Relaxed structures from a DFT study of an ordered alloy with C on 1 of 8 Si sites in Si (Fd-3m); neutral Si7C cell of symmetry P-43m, in shear on (111) along [11-2]

They can include metastable forms, forms that only their symmetry keeps from distorting, and reference structures, such as a clean host or a free molecule. Many lattices were held, and may come from another functional.

The crystal with its guest (Si7C), relaxed in r2SCAN with the lattice free:
{"group": "P-43m", "cell": {"a": 5.169}, "sites": [["C", "1a", 0, 0, 0], ["Si", "3c", 0, 0.5, 0.5], ["Si", "4e", 0.225, 0.225, 0.225]]}

The crystal with its guest (Si7C), relaxed in r2SCAN with its shear strain held at 1.4% and its other strains free:
{"group": "Cm", "cell": {"a": 7.355, "b": 7.32, "c": 5.13, "beta": 90.19}, "sites": [["C", "2a", 0.4999, 0.5, 0.0002], ["Si", "2a", 0.0001, 0.5, 0.9993], ["Si", "2a", 0.2246, 0, 0.7754], ["Si", "2a", 0.2749, 0.5, 0.7751], ["Si", "4b", 0.2502, 0.2499, 0.4997], ["Si", "4b", 0.4999, 0.2749, 0.2253]]}

The crystal with its guest (Si7C), relaxed in r2SCAN with its shear strain held at 3.5% and its other strains free:
{"group": "Cm", "cell": {"a": 7.424, "b": 7.336, "c": 5.071, "beta": 90.41}, "sites": [["C", "2a", 0.4998, 0.5, 0.0005], ["Si", "2a", 0.0002, 0.5, 0.9981], ["Si", "2a", 0.2242, 0, 0.776], ["Si", "2a", 0.2749, 0.5, 0.7755], ["Si", "4b", 0.2505, 0.2498, 0.4993], ["Si", "4b", 0.4999, 0.2746, 0.2257]]}

The crystal with its guest (Si7C), relaxed in r2SCAN with its shear strain held at 7% and its other strains free:
{"group": "Cm", "cell": {"a": 7.54, "b": 7.362, "c": 4.971, "beta": 90.68}, "sites": [["C", "2a", 0.4997, 0.5, 0.001], ["Si", "2a", 0.0003, 0.5, 0.9961], ["Si", "2a", 0.2235, 0, 0.7774], ["Si", "2a", 0.275, 0.5, 0.7764], ["Si", "4b", 0.2509, 0.2496, 0.4984], ["Si", "4b", 0.4999, 0.2743, 0.2261]]}

The crystal with its guest (Si7C), relaxed in r2SCAN with its shear strain held at 10.5% and its other strains free:
{"group": "Cm", "cell": {"a": 7.656, "b": 7.385, "c": 4.87, "beta": 90.82}, "sites": [["C", "2a", 0.4997, 0.5, 0.0016], ["Si", "2a", 0.0003, 0.5, 0.9935], ["Si", "2a", 0.2226, 0, 0.779], ["Si", "2a", 0.2755, 0.5, 0.7778], ["Si", "4b", 0.2511, 0.2496, 0.4974], ["Si", "4b", 0.4998, 0.274, 0.2266]]}

The crystal with its guest (Si7C), relaxed in r2SCAN with its shear strain held at 14% and its other strains free:
{"group": "Cm", "cell": {"a": 7.771, "b": 7.408, "c": 4.766, "beta": 90.89}, "sites": [["C", "2a", 0.4997, 0.5, 0.0021], ["Si", "2a", 0.0003, 0.5, 0.9903], ["Si", "2a", 0.2215, 0, 0.7811], ["Si", "2a", 0.2763, 0.5, 0.7798], ["Si", "4b", 0.2513, 0.2496, 0.4963], ["Si", "4b", 0.4998, 0.2739, 0.227]]}

The crystal with its guest (Si7C), relaxed in r2SCAN with its shear strain held at 17.5% and its other strains free:
{"group": "Cm", "cell": {"a": 7.887, "b": 7.423, "c": 4.663, "beta": 90.87}, "sites": [["C", "2a", 0.4998, 0.5, 0.0027], ["Si", "2a", 0.0004, 0.5, 0.9861], ["Si", "2a", 0.2201, 0, 0.7838], ["Si", "2a", 0.2775, 0.5, 0.7826], ["Si", "4b", 0.2513, 0.2497, 0.495], ["Si", "4b", 0.4998, 0.2736, 0.2274]]}

The crystal with its guest (Si7C), relaxed in r2SCAN with its shear strain held at 21% and its other strains free:
{"group": "Cm", "cell": {"a": 8.004, "b": 7.433, "c": 4.561, "beta": 90.81}, "sites": [["C", "2a", 0.4999, 0.5, 0.0032], ["Si", "2a", 0.0006, 0.5, 0.9811], ["Si", "2a", 0.2189, 0, 0.7868], ["Si", "2a", 0.2786, 0.5, 0.7858], ["Si", "4b", 0.2512, 0.2497, 0.4934], ["Si", "4b", 0.4998, 0.2734, 0.2281]]}

The crystal with its guest (Si7C), relaxed in r2SCAN with its shear strain held at 24.5% and its other strains free:
{"group": "Cm", "cell": {"a": 8.118, "b": 7.453, "c": 4.456, "beta": 90.66}, "sites": [["C", "2a", 0.4999, 0.5, 0.0037], ["Si", "2a", 0.0006, 0.5, 0.9766], ["Si", "2a", 0.2178, 0, 0.79], ["Si", "2a", 0.2801, 0.5, 0.7889], ["Si", "4b", 0.251, 0.2497, 0.4918], ["Si", "4b", 0.4998, 0.2734, 0.2286]]}

The crystal with its guest (Si7C), relaxed in r2SCAN with its shear strain held at 28% and its other strains free:
{"group": "Cm", "cell": {"a": 8.227, "b": 7.473, "c": 4.35, "beta": 90.49}, "sites": [["C", "2a", 0.4998, 0.5, 0.0038], ["Si", "2a", 0.0007, 0.5, 0.9712], ["Si", "2a", 0.2165, 0, 0.794], ["Si", "2a", 0.2818, 0.5, 0.793], ["Si", "4b", 0.2508, 0.2498, 0.4901], ["Si", "4b", 0.4998, 0.2735, 0.2289]]}

The crystal with its guest (Si7C), relaxed in r2SCAN with its shear strain held at 31.5% and its other strains free:
{"group": "Cm", "cell": {"a": 8.343, "b": 7.472, "c": 4.248, "beta": 90.22}, "sites": [["C", "2a", 0.4998, 0.5, 0.0042], ["Si", "2a", 0.001, 0.5, 0.961], ["Si", "2a", 0.215, 0, 0.7998], ["Si", "2a", 0.2841, 0.5, 0.7987], ["Si", "4b", 0.2503, 0.2498, 0.4881], ["Si", "4b", 0.4998, 0.2732, 0.2301]]}

The crystal with its guest (Si7C), relaxed in r2SCAN with its shear strain held at 26.46% and its other strains free:
{"group": "Cm", "cell": {"a": 8.179, "b": 7.468, "c": 4.396, "beta": 90.57}, "sites": [["C", "2a", 0.4998, 0.5, 0.0035], ["Si", "2a", 0.0007, 0.5, 0.974], ["Si", "2a", 0.2171, 0, 0.7922], ["Si", "2a", 0.2811, 0.5, 0.791], ["Si", "4b", 0.2509, 0.2497, 0.4909], ["Si", "4b", 0.4998, 0.2735, 0.2287]]}

The crystal with its guest (Si7C), relaxed in PBEsol with the lattice free:
{"group": "P-43m", "cell": {"a": 5.162}, "sites": [["C", "1a", 0, 0, 0], ["Si", "3c", 0, 0.5, 0.5], ["Si", "4e", 0.2239, 0.2239, 0.2239]]}

The crystal with its guest (Si7C), relaxed in PBEsol with its shear strain held at 1.4% and its other strains free:
{"group": "Cm", "cell": {"a": 7.345, "b": 7.311, "c": 5.123, "beta": 90.18}, "sites": [["C", "2a", 0.4999, 0.5, 0.0002], ["Si", "2a", 0.0001, 0.5, 0.9992], ["Si", "2a", 0.2235, 0, 0.7767], ["Si", "2a", 0.276, 0.5, 0.7764], ["Si", "4b", 0.2503, 0.2499, 0.4997], ["Si", "4b", 0.4999, 0.2759, 0.2241]]}

The crystal with its guest (Si7C), relaxed in PBEsol with its shear strain held at 3.5% and its other strains free:
{"group": "Cm", "cell": {"a": 7.413, "b": 7.326, "c": 5.063, "beta": 90.38}, "sites": [["C", "2a", 0.4998, 0.5, 0.0005], ["Si", "2a", 0.0002, 0.5, 0.9976], ["Si", "2a", 0.2228, 0, 0.7776], ["Si", "2a", 0.2761, 0.5, 0.7769], ["Si", "4b", 0.2506, 0.2498, 0.4992], ["Si", "4b", 0.4999, 0.2756, 0.2244]]}

The crystal with its guest (Si7C), relaxed in PBEsol with its shear strain held at 7% and its other strains free:
{"group": "Cm", "cell": {"a": 7.527, "b": 7.352, "c": 4.961, "beta": 90.63}, "sites": [["C", "2a", 0.4998, 0.5, 0.0011], ["Si", "2a", 0.0003, 0.5, 0.9947], ["Si", "2a", 0.2217, 0, 0.7794], ["Si", "2a", 0.2764, 0.5, 0.7781], ["Si", "4b", 0.251, 0.2496, 0.4984], ["Si", "4b", 0.4999, 0.2751, 0.225]]}

The crystal with its guest (Si7C), relaxed in PBEsol with its shear strain held at 10.5% and its other strains free:
{"group": "Cm", "cell": {"a": 7.64, "b": 7.377, "c": 4.857, "beta": 90.77}, "sites": [["C", "2a", 0.4998, 0.5, 0.0019], ["Si", "2a", 0.0003, 0.5, 0.9911], ["Si", "2a", 0.2205, 0, 0.7815], ["Si", "2a", 0.2771, 0.5, 0.7801], ["Si", "4b", 0.2513, 0.2496, 0.4975], ["Si", "4b", 0.4999, 0.2747, 0.2252]]}

The crystal with its guest (Si7C), relaxed in PBEsol with its shear strain held at 14% and its other strains free:
{"group": "Cm", "cell": {"a": 7.755, "b": 7.389, "c": 4.754, "beta": 90.82}, "sites": [["C", "2a", 0.4998, 0.5, 0.0028], ["Si", "2a", 0.0004, 0.5, 0.9859], ["Si", "2a", 0.219, 0, 0.7842], ["Si", "2a", 0.2783, 0.5, 0.783], ["Si", "4b", 0.2514, 0.2496, 0.4963], ["Si", "4b", 0.4998, 0.2742, 0.2257]]}

The crystal with its guest (Si7C), relaxed in PBEsol with its shear strain held at 17.5% and its other strains free:
{"group": "Cm", "cell": {"a": 7.871, "b": 7.396, "c": 4.652, "beta": 90.82}, "sites": [["C", "2a", 0.4999, 0.5, 0.004], ["Si", "2a", 0.0005, 0.5, 0.9793], ["Si", "2a", 0.2174, 0, 0.7876], ["Si", "2a", 0.2797, 0.5, 0.7864], ["Si", "4b", 0.2514, 0.2496, 0.495], ["Si", "4b", 0.4998, 0.2735, 0.2263]]}

The crystal with its guest (Si7C), relaxed in PBEsol with its shear strain held at 24.5% and its other strains free:
{"group": "Cm", "cell": {"a": 8.094, "b": 7.42, "c": 4.441, "beta": 90.67}, "sites": [["C", "2a", 0.4997, 0.5, 0.006], ["Si", "2a", 0.0007, 0.5, 0.9638], ["Si", "2a", 0.2144, 0, 0.7963], ["Si", "2a", 0.2831, 0.5, 0.7946], ["Si", "4b", 0.2513, 0.2495, 0.4923], ["Si", "4b", 0.4998, 0.2726, 0.2273]]}

The crystal with its guest (Si7C), relaxed in PBEsol with its shear strain held at 28% and its other strains free:
{"group": "Cm", "cell": {"a": 8.208, "b": 7.412, "c": 4.339, "beta": 90.52}, "sites": [["C", "2a", 0.4997, 0.5, 0.0078], ["Si", "2a", 0.0008, 0.5, 0.9502], ["Si", "2a", 0.2126, 0, 0.8028], ["Si", "2a", 0.2854, 0.5, 0.8009], ["Si", "4b", 0.2509, 0.2495, 0.4907], ["Si", "4b", 0.4998, 0.2716, 0.2284]]}

The crystal with its guest (Si7C), relaxed in PBEsol with its shear strain held at 21% and its other strains free:
{"group": "Cm", "cell": {"a": 7.983, "b": 7.413, "c": 4.547, "beta": 90.77}, "sites": [["C", "2a", 0.4998, 0.5, 0.0047], ["Si", "2a", 0.0005, 0.5, 0.9733], ["Si", "2a", 0.216, 0, 0.7913], ["Si", "2a", 0.2811, 0.5, 0.7898], ["Si", "4b", 0.2515, 0.2496, 0.4937], ["Si", "4b", 0.4998, 0.2732, 0.2268]]}

The crystal with its guest (Si7C), relaxed in RPBE with the lattice free:
{"group": "P-43m", "cell": {"a": 5.222}, "sites": [["C", "1a", 0, 0, 0], ["Si", "3c", 0, 0.5, 0.5], ["Si", "4e", 0.2249, 0.2249, 0.2249]]}

The crystal with its guest (Si7C), relaxed in RPBE with its shear strain held at 1.4% and its other strains free:
{"group": "Cm", "cell": {"a": 7.43, "b": 7.395, "c": 5.182, "beta": 90.18}, "sites": [["C", "2a", 0.4999, 0.5, 0.0002], ["Si", "2a", 0.0001, 0.5, 0.9993], ["Si", "2a", 0.2247, 0, 0.7755], ["Si", "2a", 0.2749, 0.5, 0.7753], ["Si", "4b", 0.2502, 0.2499, 0.4997], ["Si", "4b", 0.4999, 0.2749, 0.2252]]}

The crystal with its guest (Si7C), relaxed in RPBE with its shear strain held at 3.5% and its other strains free:
{"group": "Cm", "cell": {"a": 7.499, "b": 7.41, "c": 5.123, "beta": 90.41}, "sites": [["C", "2a", 0.4999, 0.5, 0.0004], ["Si", "2a", 0.0002, 0.5, 0.9982], ["Si", "2a", 0.2242, 0, 0.7762], ["Si", "2a", 0.2749, 0.5, 0.7757], ["Si", "4b", 0.2505, 0.2498, 0.4992], ["Si", "4b", 0.4999, 0.2747, 0.2255]]}

The crystal with its guest (Si7C), relaxed in RPBE with its shear strain held at 7% and its other strains free:
{"group": "Cm", "cell": {"a": 7.615, "b": 7.437, "c": 5.021, "beta": 90.69}, "sites": [["C", "2a", 0.4998, 0.5, 0.0008], ["Si", "2a", 0.0003, 0.5, 0.9962], ["Si", "2a", 0.2234, 0, 0.7776], ["Si", "2a", 0.275, 0.5, 0.7767], ["Si", "4b", 0.2509, 0.2497, 0.4984], ["Si", "4b", 0.4998, 0.2744, 0.2259]]}

The crystal with its guest (Si7C), relaxed in RPBE with its shear strain held at 10.5% and its other strains free:
{"group": "Cm", "cell": {"a": 7.732, "b": 7.461, "c": 4.918, "beta": 90.82}, "sites": [["C", "2a", 0.4997, 0.5, 0.0014], ["Si", "2a", 0.0004, 0.5, 0.9935], ["Si", "2a", 0.2225, 0, 0.7794], ["Si", "2a", 0.2755, 0.5, 0.7782], ["Si", "4b", 0.2511, 0.2496, 0.4974], ["Si", "4b", 0.4998, 0.2742, 0.2263]]}

The crystal with its guest (Si7C), relaxed in RPBE with its shear strain held at 14% and its other strains free:
{"group": "Cm", "cell": {"a": 7.847, "b": 7.482, "c": 4.812, "beta": 90.88}, "sites": [["C", "2a", 0.4997, 0.5, 0.0021], ["Si", "2a", 0.0004, 0.5, 0.99], ["Si", "2a", 0.2213, 0, 0.7817], ["Si", "2a", 0.2764, 0.5, 0.7806], ["Si", "4b", 0.2513, 0.2497, 0.4963], ["Si", "4b", 0.4998, 0.274, 0.2265]]}

The crystal with its guest (Si7C), relaxed in RPBE with its shear strain held at 17.5% and its other strains free:
{"group": "Cm", "cell": {"a": 7.963, "b": 7.491, "c": 4.707, "beta": 90.87}, "sites": [["C", "2a", 0.4998, 0.5, 0.0028], ["Si", "2a", 0.0006, 0.5, 0.9849], ["Si", "2a", 0.2198, 0, 0.7848], ["Si", "2a", 0.2777, 0.5, 0.7838], ["Si", "4b", 0.2513, 0.2497, 0.495], ["Si", "4b", 0.4998, 0.2737, 0.2269]]}

The crystal with its guest (Si7C), relaxed in RPBE with its shear strain held at 21% and its other strains free:
{"group": "Cm", "cell": {"a": 8.079, "b": 7.501, "c": 4.603, "beta": 90.8}, "sites": [["C", "2a", 0.4998, 0.5, 0.0034], ["Si", "2a", 0.0006, 0.5, 0.9791], ["Si", "2a", 0.2184, 0, 0.7883], ["Si", "2a", 0.2791, 0.5, 0.7873], ["Si", "4b", 0.2512, 0.2497, 0.4935], ["Si", "4b", 0.4998, 0.2734, 0.2274]]}

The crystal with its guest (Si7C), relaxed in RPBE with its shear strain held at 28% and its other strains free:
{"group": "Cm", "cell": {"a": 8.299, "b": 7.529, "c": 4.386, "beta": 90.51}, "sites": [["C", "2a", 0.4997, 0.5, 0.0044], ["Si", "2a", 0.0009, 0.5, 0.9645], ["Si", "2a", 0.2153, 0, 0.7977], ["Si", "2a", 0.2828, 0.5, 0.7963], ["Si", "4b", 0.2509, 0.2497, 0.4904], ["Si", "4b", 0.4998, 0.2732, 0.2281]]}

The crystal with its guest (Si7C), relaxed in RPBE with its shear strain held at 26.25% and its other strains free:
{"group": "Cm", "cell": {"a": 8.241, "b": 7.534, "c": 4.438, "beta": 90.59}, "sites": [["C", "2a", 0.4998, 0.5, 0.0041], ["Si", "2a", 0.0008, 0.5, 0.9704], ["Si", "2a", 0.2164, 0, 0.7945], ["Si", "2a", 0.2816, 0.5, 0.7932], ["Si", "4b", 0.2509, 0.2497, 0.4913], ["Si", "4b", 0.4998, 0.2734, 0.2276]]}

The crystal with its guest (Si7C), relaxed in RPBE with its shear strain held at 24.5% and its other strains free:
{"group": "Cm", "cell": {"a": 8.188, "b": 7.526, "c": 4.493, "beta": 90.67}, "sites": [["C", "2a", 0.4998, 0.5, 0.0036], ["Si", "2a", 0.0006, 0.5, 0.974], ["Si", "2a", 0.2171, 0, 0.7921], ["Si", "2a", 0.2807, 0.5, 0.7909], ["Si", "4b", 0.2511, 0.2497, 0.4921], ["Si", "4b", 0.4998, 0.2734, 0.2276]]}
